Relaxed surfaces of AgNiVO4 (R-3)

Miller indices refer to the conventional cell with roughly a = 5.0 Å, c = 26.0 Å. A slab's termination, or an adsorbate's site, needn't be the most stable one. Unless it was free, the lattice is the bulk crystal's, which may come from another functional.

A (10-11) slab (6 Ag, 6 Ni, 24 O and 6 V atoms), relaxed in r2SCAN+rVV10:
42
Lattice="4.953 0 0 -2.4765 8.7827 0 0 0 26.2372" pbc="T T F"
O 3.425 4.852 7.316
Ni -0.018 3.763 7.669
O 1.476 2.542 7.783
O 2.628 7.34 8.218
V 2.583 5.694 8.515
O 0.885 5.157 8.671
Ag 4.765 0.546 8.92
O 4.053 2.735 9.091
V 2.335 2.247 9.206
O 2.174 0.618 9.66
Ag 0.163 7.273 9.673
O 3.341 5.38 10.064
Ni -0.015 4.224 10.315
O 1.633 3.16 10.503
O 0.804 5.691 11.486
Ni 2.47 4.579 11.689
O -0.856 3.372 11.926
Ag 2.501 1.465 12.249
O -0.009 8.122 12.609
V 0.002 6.471 12.829
O -1.637 5.889 12.953
O 1.636 3.592 13.281
V -0.002 3.009 13.405
O 0.009 1.359 13.628
Ag 2.45 8.016 13.989
O 0.855 6.109 14.309
Ni 2.482 4.902 14.545
O -0.804 3.789 14.748
O -1.634 6.321 15.732
Ni 0.014 5.256 15.92
O 1.611 4.1 16.169
O 0.299 0.078 16.581
Ag -0.16 2.206 16.559
V 2.617 7.23 17.031
O 0.898 6.743 17.147
Ag 2.661 0.144 17.333
O -0.886 4.319 17.563
V 2.369 3.783 17.718
O 2.322 2.138 18.015
O -1.477 6.933 18.454
Ni 0.017 5.712 18.567
O 1.528 4.624 18.918

A (01-15) slab (8 Ag, 8 Ni, 32 O and 8 V atoms), relaxed in r2SCAN+rVV10 with the first 24 atoms held:
56
Lattice="4.953 0 0 2.4765 11.2339 0 0 0 28.5222" pbc="T T F"
O 5.787 8.182 11.715
Ni 4.953 6.345 12.021
O 4.953 1.926 12.082
V 2.477 8.65 12.069
O 4.11 4.563 12.43
O 3.32 7.301 12.784
V 4.953 3.214 13.144
O 2.477 9.938 13.131
Ni 2.477 5.519 13.193
O 1.643 3.682 13.498
O 5.753 6.382 13.898
Ag 4.953 8.769 14.021
Ag 4.953 0.365 14.502
O 4.153 2.752 14.625
O 3.31 5.453 15.024
Ni 2.477 3.615 15.329
V 4.953 5.921 15.378
O 4.953 10.43 15.391
O 1.633 1.834 15.738
O 5.796 4.571 16.093
O 4.953 7.208 16.44
V 2.477 0.484 16.453
Ni 4.953 2.789 16.502
O 4.119 0.952 16.807
O 2.909 0.895 7.493
Ag 2.733 2.858 8.065
O 3.081 10.901 8.437
O 2.457 4.754 8.681
V 2.262 0.041 8.769
Ni 2.394 9.194 8.881
O 5.52 9.682 8.907
O 1.703 7.374 9.109
V 2.481 5.974 9.806
Ni 4.959 8.142 9.906
O 2.47 0.894 10.249
O 4.118 6.409 10.196
Ag 4.783 0.409 10.548
O 3.307 9.102 10.593
Ag 2.433 2.954 11.14
O 1.685 5.475 11.285
O 3.268 3.66 17.237
Ag 2.52 6.182 17.381
O 1.646 0.033 17.929
Ag 5.122 8.723 17.977
O 0.836 2.725 18.326
O 2.482 8.241 18.274
Ni 4.947 0.992 18.617
V 2.472 3.161 18.715
O 3.251 1.761 19.413
O 6.863 10.686 19.616
Ni 5.036 11.175 19.641
O 2.495 4.381 19.84
V 2.692 9.094 19.754
O 4.349 9.468 20.086
Ag 2.22 6.277 20.457
O 2.044 8.24 21.03

A (0001) slab (8 Ag, 8 Ni, 32 O and 8 V atoms), relaxed in r2SCAN+rVV10:
56
Lattice="4.953 0 0 0 8.5789 0 0 0 30.0732" pbc="T T F"
O 0.349 0.025 7.219
Ag 1.242 2.227 7.248
O 2.159 4.312 7.238
Ag 1.261 6.404 7.246
V 0.074 0.022 8.91
V 2.47 4.308 8.944
O 3.378 0.012 9.421
O 3.325 2.905 9.482
O 3.307 5.722 9.484
O 0.831 1.438 9.577
O 0.898 4.296 9.641
O 0.847 7.191 9.574
Ni 2.531 1.443 10.627
Ni 0.018 2.877 10.733
Ni 0.013 5.74 10.673
Ni 2.526 7.174 10.68
O 1.692 0.034 11.833
O 4.147 1.423 11.844
O 4.17 7.177 11.841
O 1.704 2.859 11.871
O 4.137 4.325 11.86
O 1.671 5.743 11.867
V 0.048 0.016 12.422
V 2.492 4.312 12.441
Ag 2.509 1.444 13.775
Ag 0.037 5.753 13.779
O 0.055 0.011 14.094
O 2.502 4.321 14.106
O 2.528 1.538 15.932
O 0.024 5.613 15.928
Ag 0.054 0.002 16.239
Ag 2.49 4.278 16.268
V 2.506 1.457 17.6
V 0.044 5.681 17.595
O 3.345 0.019 18.124
O 0.84 7.152 18.1
O 0.85 1.433 18.16
O 0.887 4.288 18.222
O 3.358 5.659 18.188
O 3.322 2.847 18.261
Ni 0.015 0.001 19.332
Ni 2.516 7.131 19.257
Ni 0.038 2.856 19.352
Ni 2.536 4.285 19.449
O 1.715 0.021 20.35
O 4.168 7.128 20.426
O 1.701 2.811 20.527
O 1.657 5.757 20.452
O 4.143 1.41 20.622
O 4.21 4.275 20.662
V 2.465 1.362 21.109
V 0.062 5.787 21.114
Ag 0.102 2.798 22.416
O 2.192 1.258 22.796
O 0.196 6.001 22.781
Ag 1.211 7.878 22.925

A (10-14) slab (6 Ag, 6 Ni, 24 O and 6 V atoms), relaxed in r2SCAN+rVV10 with the first 14 atoms held:
42
Lattice="4.953 0 0 0 10.3827 0 0 0 26.367" pbc="T T F"
O 3.32 4.581 11.927
Ag 0 9.846 11.901
O 4.119 1.84 12.016
V 2.477 1.364 12.36
Ni 0 3.571 12.617
O 0.8 5.376 13.132
O 0 8.049 13.087
O 1.677 2.644 13.235
O 2.477 10.354 13.279
Ni 2.477 4.449 13.75
V 0 6.656 14.007
O 4.11 3.439 14.44
O 3.31 6.18 14.351
Ag 2.477 8.557 14.466
O 4.316 8.741 7.677
O 1.584 10.361 8.081
V 0.261 9.534 8.801
Ag 2.777 7.783 8.864
Ni 2.52 1.209 9.089
O 3.281 2.986 9.523
O 4.198 0.434 9.569
O 2.519 5.708 9.562
O 0.804 8.382 9.991
Ni 4.932 2.119 10.246
V 2.497 4.289 10.412
O 0.832 3.833 10.731
O 1.63 1.111 10.842
Ag 4.924 6.436 10.751
O 0.846 6.909 15.525
Ag 2.5 1.584 15.615
O 1.645 4.187 15.635
V 4.933 3.732 15.955
Ni 2.497 5.902 16.121
O 1.669 10.02 16.376
O 4.912 2.312 16.806
O 4.148 5.034 16.843
O 3.23 7.586 16.798
Ni 4.908 6.812 17.278
Ag 4.647 0.239 17.502
V 2.214 8.869 17.566
O 0.891 8.042 18.286
O 3.111 9.662 18.69

A (02-27) slab (12 Ag, 12 Ni, 48 O and 12 V atoms), relaxed in r2SCAN+rVV10 with the first 32 atoms held:
84
Lattice="4.953 0 0 2.4765 20.0135 0 0 0 27.5673" pbc="T T F"
O 4.953 14.221 11.781
O 5.796 11.563 11.875
O 1.633 8.804 11.978
O 2.477 6.146 12.071
O 0.834 1.176 12.532
Ni 4.953 9.873 12.573
O 4.153 18.461 12.585
V 2.477 1.696 12.804
V 2.477 7.592 12.906
Ag 2.477 13.215 12.852
Ag 4.953 16.086 12.858
O 3.276 10.841 13.125
Ni 2.477 19.428 13.137
O 4.119 8.112 13.178
O 2.477 3.142 13.639
O 3.32 0.483 13.732
O 6.586 17.739 13.835
O 2.477 15.08 13.929
O 1.677 7.381 14.442
O 5.787 10.11 14.39
Ni 4.953 18.807 14.43
Ag 4.953 2.136 14.709
Ag 2.477 5.007 14.716
V 2.477 10.63 14.661
V 2.477 16.526 14.763
Ni 4.953 8.349 14.995
O 4.119 17.046 15.035
O 3.276 19.775 14.982
O 2.477 12.076 15.496
O 3.32 9.418 15.589
O 4.11 6.659 15.692
O 4.953 4.001 15.786
O 5.405 4.466 7.861
Ag 5.185 6.488 8.081
O 4.855 8.459 8.172
O 3.977 11.044 8.314
O 3.066 3.354 8.909
Ni 2.462 11.969 8.983
V 4.834 9.834 9.13
V 4.732 3.746 9.216
O 0.549 2.172 9.506
O 1.516 10.375 9.478
O 5.949 13.17 9.459
Ni 2.376 1.733 9.627
Ag 5.63 15.342 9.573
O 4.19 19.929 10.102
Ag 2.325 5.084 10.182
O 4.961 17.228 10.157
O 4.952 4.758 10.576
O 4.115 9.494 10.708
O 3.374 12.296 10.663
Ni 4.96 0.814 10.762
Ag 4.854 7.026 10.937
V 5.035 12.798 10.918
V 4.958 18.657 11.022
O 3.325 1.866 11.284
Ni 2.466 10.478 11.273
O 6.587 19.16 11.329
O 5.795 19.077 16.239
Ni 2.486 7.744 16.294
O 6.581 16.357 16.283
V 2.471 19.579 16.545
V 4.871 5.423 16.649
Ag 5.051 11.201 16.625
Ni 4.945 17.409 16.805
O 1.579 5.926 16.904
O 5.79 8.728 16.859
O 4.955 13.47 16.985
O 4.945 0.994 17.41
Ag 2.629 13.128 17.392
O 3.239 18.307 17.466
Ni 2.578 16.488 17.939
Ag 4.276 2.88 17.995
O 3.957 5.052 18.108
O 3.436 7.847 18.089
O 4.405 16.053 18.062
V 5.174 14.477 18.347
V 5.072 8.388 18.437
Ni 2.491 6.253 18.584
O 1.888 14.866 18.655
O 0.976 7.178 19.252
O 5.05 9.762 19.396
Ag 4.718 11.732 19.478
O 4.5 13.754 19.699

A (01-12) slab (6 Ag, 6 Ni, 24 O and 6 V atoms), relaxed in r2SCAN+rVV10 with the first 18 atoms held:
42
Lattice="4.953 0 0 0 9.1252 0 0 0 26.2023" pbc="T T F"
O 0.843 3.886 10.733
Ag 0 8.515 10.776
O 1.633 1.207 11.396
Ag 2.477 5.703 11.353
Ni 0 2.374 11.76
O 2.477 7.748 12.028
O 3.276 3.434 12.104
V 2.477 0.208 12.551
O 4.119 0.772 12.711
O 0.834 2.976 13.491
V 2.477 3.54 13.651
O 1.677 0.315 14.098
O 2.477 5.126 14.174
Ni 0 1.374 14.442
O 3.32 2.542 14.807
Ag 2.477 7.17 14.849
Ag 0 4.359 15.427
O 4.11 8.988 15.469
O 3.923 2.591 7.34
O 4.935 0.03 7.818
Ni 2.452 3.722 7.827
Ag 0.661 7.21 7.892
O 1.014 5.078 8.141
V 4.828 1.609 8.388
O 1.482 2.276 8.618
O 3.382 4.343 9.39
V 0.061 4.936 9.615
O 4.111 1.633 10.004
Ni 2.463 2.706 10.355
O 4.868 6.408 10.393
Ni 2.49 1.043 15.847
O 0.085 6.465 15.81
O 0.842 2.115 16.198
V 4.892 7.938 16.587
O 1.571 8.531 16.812
O 3.47 1.474 17.585
V 0.125 2.14 17.814
O 3.94 7.797 18.062
Ag 4.294 5.664 18.312
Ni 2.501 0.027 18.375
O 0.019 3.719 18.384
O 1.029 1.157 18.862

A (01-18) slab (8 Ag, 8 Ni, 32 O and 8 V atoms), relaxed in r2SCAN+rVV10 with the first 24 atoms held:
56
Lattice="4.953 0 0 0 14.3503 0 0 0 25.1986" pbc="T T F"
Ag 0 11.993 10.744
O 1.633 4.849 10.816
Ni 2.477 6.676 10.829
O 3.31 8.535 10.956
V 2.477 3.37 11.201
V 0 8.909 11.408
O 4.119 3.744 11.653
Ni 0 5.603 11.779
O 0.843 7.431 11.792
Ag 2.477 0.286 11.864
O 1.677 2.58 12.535
O 0 13.294 12.46
O 3.276 6.28 12.664
O 0 9.917 12.738
Ag 2.477 8.574 13.334
O 4.11 1.43 13.406
Ni 0 3.257 13.419
O 0.834 5.116 13.546
V 0 14.302 13.791
V 2.477 5.49 13.998
O 1.643 0.325 14.243
Ni 2.477 2.184 14.37
O 3.32 4.011 14.382
Ag 0 11.217 14.455
O 0.091 5.541 7.452
O 3.008 13.314 7.821
O 4.206 8.266 8.135
Ag 1.187 3.969 8.408
Ni 4.947 10.092 8.395
O 0.727 11.854 8.445
V 0.025 6.741 8.606
O 3.165 10.624 8.726
Ag 2.741 0.754 8.795
V 2.361 12.204 8.889
O 1.664 7.131 9.07
Ni 2.532 8.866 9.16
O 2.368 2.539 9.693
O 4.17 6.078 9.992
O 0.861 9.637 10.069
O 2.523 12.794 10.497
O 2.431 10.417 14.7
O 4.092 13.573 15.129
O 0.783 2.781 15.207
O 2.584 6.321 15.505
Ni 2.421 14.344 16.039
O 3.289 1.729 16.129
V 2.591 11.007 16.308
Ag 2.203 8.105 16.402
O 1.786 12.586 16.471
V 4.928 2.119 16.592
Ag 3.765 4.892 16.791
O 4.224 11.357 16.755
Ni 0.005 13.118 16.804
O 0.747 0.594 17.063
O 1.941 9.896 17.376
O 4.862 3.32 17.746

A (20-25) slab (12 Ag, 12 Ni, 48 O and 12 V atoms), relaxed in r2SCAN+rVV10 with the first 34 atoms held:
84
Lattice="4.953 0 0 -2.4765 18.7476 0 0 0 28.1724" pbc="T T F"
O 0.834 14.741 11.681
O 1.677 2.927 11.893
Ag 0 10.252 11.959
Ag 0 17.052 12.248
O 0.8 5.629 12.314
O -0.834 12.562 12.526
Ni 2.477 4.601 12.744
O 0 8.261 12.781
V 2.477 12.03 12.773
O -1.633 15.27 12.962
O 4.11 3.478 13.228
V 0 6.718 13.417
O 2.477 10.487 13.409
Ni 0 14.147 13.446
O 3.31 6.186 13.664
Ag 2.477 1.696 13.942
O 1.677 13.119 13.876
Ag 2.477 8.496 14.23
O 0.8 15.82 14.296
O 1.643 4.006 14.509
Ni 2.477 14.793 14.726
V 0 3.474 14.755
O 0 18.453 14.763
O 0.843 6.714 14.944
O -0.843 13.67 15.211
O 0 1.931 15.392
Ni 2.477 5.591 15.429
V 0 16.91 15.4
O -1.643 16.377 15.646
O 4.153 4.563 15.859
Ag 2.477 11.887 15.925
Ag 2.477 18.688 16.213
O 3.276 7.264 16.279
O 1.643 14.198 16.491
O -0.571 9.974 7.592
O 1.58 11.614 8.247
O 3.444 4.171 8.402
Ag 3.155 8.526 8.445
V 0.33 10.596 8.838
Ni -0.037 3.072 8.924
O 2.319 6.723 8.987
O 1.457 1.868 9.289
V 2.546 5.126 9.477
Ni 2.547 12.509 9.514
O 0.913 4.515 9.732
O 0.975 9.344 9.807
O -0.733 11.664 9.853
Ag 0.208 7.238 10.224
O -1.653 14.168 10.304
O 4.043 2.338 10.511
V 2.346 1.836 10.725
Ni -0.005 13.161 10.842
O 2.488 16.794 10.802
Ag 4.822 0.2 10.876
O 3.363 5.096 11.017
O 1.654 12.088 11.232
O 2.243 0.288 11.426
V 2.497 15.255 11.412
Ni 0.004 3.988 11.472
Ni -0.004 6.204 16.7
O 2.712 9.905 16.748
V -0.02 13.684 16.761
O 0.822 16.851 16.941
O 1.59 5.096 17.155
Ag 0.133 9.991 17.281
Ni 2.481 15.778 17.33
V 2.607 8.356 17.448
O -0.011 12.145 17.37
O 0.91 7.854 17.661
Ag -0.209 2.955 17.947
O -0.824 14.771 17.868
O -1.744 17.274 18.319
O 3.978 0.847 18.365
O 4.04 5.676 18.44
V 2.406 5.066 18.695
Ni -0.071 16.43 18.659
O 3.494 8.322 18.884
O 2.635 3.468 19.185
Ni 0.037 7.12 19.249
V 2.146 18.344 19.333
Ag 1.795 1.667 19.727
O 1.509 6.02 19.77
O 0.895 17.326 19.925
O 0.57 0.218 20.58

A (0 1 -1 11) slab (12 Ag, 12 Ni, 48 O and 12 V atoms), relaxed in r2SCAN+rVV10 with the first 38 atoms held:
84
Lattice="4.953 0 0 2.4765 17.9571 0 0 0 28.8373" pbc="T T F"
Ag 4.953 10.268 11.604
Ni 4.953 3.794 11.707
V 4.953 7.119 11.816
O 1.677 0.695 12.018
O 0.843 5.601 11.983
O 3.276 4.337 12.679
O 6.586 17.387 12.715
V 2.477 15.869 12.882
Ni 4.953 1.237 12.991
Ag 2.477 12.721 13.094
O 4.953 7.925 13.278
O 0.834 3.058 13.384
O 4.119 16.174 13.383
O 4.953 11.307 13.49
Ag 2.477 6.511 13.674
Ni 2.477 0.037 13.777
V 2.477 3.362 13.886
O 3.32 1.844 14.053
O 6.63 14.895 14.088
O 0.8 0.58 14.749
O 4.11 13.63 14.785
V 4.953 12.112 14.952
Ni 4.953 15.437 15.061
Ag 4.953 8.964 15.164
O 2.477 4.168 15.348
O 6.596 12.417 15.453
O 5.787 17.258 15.454
O 2.477 7.55 15.56
Ag 4.953 2.754 15.744
Ni 2.477 14.238 15.846
V 2.477 17.563 15.956
O 3.32 16.044 16.123
O 4.153 11.138 16.158
O 5.753 14.78 16.819
O 1.633 9.873 16.855
V 2.477 8.355 17.022
Ni 2.477 11.68 17.131
Ag 2.477 5.207 17.234
O 5.119 4.276 7.473
Ag 1.3 2.587 8.291
O 4.224 6.927 8.473
V 5.004 5.348 8.74
O 2.991 12.012 8.926
Ni 4.952 8.705 9.001
O 2.492 0.815 9.342
O 1.68 5.69 9.267
O 5.68 10.449 9.316
O 3.165 9.201 9.367
Ni 2.542 7.396 9.57
V 2.362 10.731 9.8
O 4.175 4.519 10.018
Ag 2.716 13.625 10.172
Ag 6.095 17.035 10.242
O 5.818 8.028 10.596
O 1.654 3.193 10.698
V 2.476 1.667 10.831
Ni 2.489 5.002 10.946
O 4.097 1.96 11.344
O 3.308 6.856 11.313
O 2.349 15.307 11.257
O 2.536 11.064 11.48
O 4.895 4.415 17.354
O 4.122 8.619 17.524
O 3.333 13.515 17.494
O 0.128 0.168 17.581
Ni 4.94 10.473 17.891
V 4.954 13.807 18.006
O 5.776 12.281 18.139
O 1.611 7.448 18.242
Ag 3.812 16.395 18.594
Ag 4.713 1.852 18.662
O 3.255 10.956 18.819
V 5.068 4.747 19.035
Ni 4.888 8.08 19.268
O 1.75 5.028 19.522
O 4.264 6.276 19.468
O 4.939 14.658 19.497
O 5.749 9.786 19.571
Ni 2.477 6.772 19.837
O 4.437 3.465 19.907
V 2.426 10.128 20.097
O 3.206 8.549 20.365
Ag 6.13 12.89 20.548
O 2.311 11.201 21.364

A (2-1-19) slab (12 Ag, 12 Ni, 48 O and 12 V atoms), relaxed in r2SCAN+rVV10 with the first 32 atoms held:
84
Lattice="8.5789 0 0 -1.4298 11.4144 0 0 0 27.4797" pbc="T T F"
O 0 10.493 11.268
V 1.43 6.233 11.658
V 5.719 1.957 12.062
O 5.719 9.112 12.451
O 2.865 6.309 12.647
O 0.019 6.337 12.679
O 5.694 6.331 12.672
Ag 0 8.858 12.67
Ni 4.289 4.86 12.835
Ni 7.149 4.943 12.764
Ag 2.86 0.945 12.93
O 2.84 3.465 12.92
O 5.744 3.472 12.928
O -0.006 3.494 12.953
O 5.719 0.69 13.148
V 5.719 7.845 13.538
V 1.43 3.569 13.942
O 1.43 10.724 14.331
O 7.155 7.921 14.527
Ag 4.289 10.47 14.55
Ni 2.86 6.555 14.644
O 1.405 7.943 14.552
O 4.309 7.949 14.559
Ni 0 6.472 14.715
Ag 7.149 2.557 14.81
O 1.455 5.084 14.808
O 4.284 5.105 14.833
O 7.13 5.077 14.8
O 1.43 2.302 15.028
V 1.43 9.457 15.418
V 5.719 5.181 15.822
O 7.149 0.922 16.212
O 3.123 9.221 7.705
O 5.908 9.409 8.319
O 5.805 5.404 8.374
Ag 5.895 7.396 8.382
O 5.667 0.265 8.592
V 4.252 9.871 8.708
O 5.678 2.813 9.017
O 2.792 0.288 9.14
O 0.056 0.418 9.16
Ni 4.307 1.392 9.222
Ni 7.044 1.383 9.226
Ag 1.389 9.26 9.267
V 5.735 4.413 9.705
V 1.42 0.403 10.153
O 3.846 9.44 10.29
Ag 6.706 9.288 10.44
O 1.392 7.501 10.596
O 7.129 4.604 10.722
O 4.31 4.723 10.705
Ag 4.226 7.313 10.732
O 1.414 4.697 10.797
O 1.467 1.991 10.94
Ni -0.01 3.29 11.016
Ni 2.873 3.379 10.963
O 7.17 1.846 11.094
O 4.233 1.87 11.095
O 2.916 9.545 16.385
O -0.021 9.569 16.386
Ni 4.276 8.035 16.516
Ni 7.159 8.124 16.464
O 5.682 9.423 16.54
Ag 2.923 4.103 16.749
O 5.735 6.718 16.683
O 2.839 6.691 16.775
O 0.02 6.81 16.757
O 5.757 3.913 16.884
Ag 0.443 2.128 17.039
O 3.303 1.976 17.191
V 5.729 11.011 17.327
V 1.413 7.002 17.775
Ag 5.758 2.154 18.213
Ni 0.105 10.031 18.254
Ni 2.842 10.023 18.258
O 7.093 10.997 18.32
O 4.356 11.127 18.34
O 1.471 8.602 18.463
V 2.896 1.544 18.773
O 1.481 11.15 18.887
Ag 1.252 4.019 19.099
O 1.344 6.011 19.106
O 1.24 2.006 19.161
O 4.025 2.194 19.775
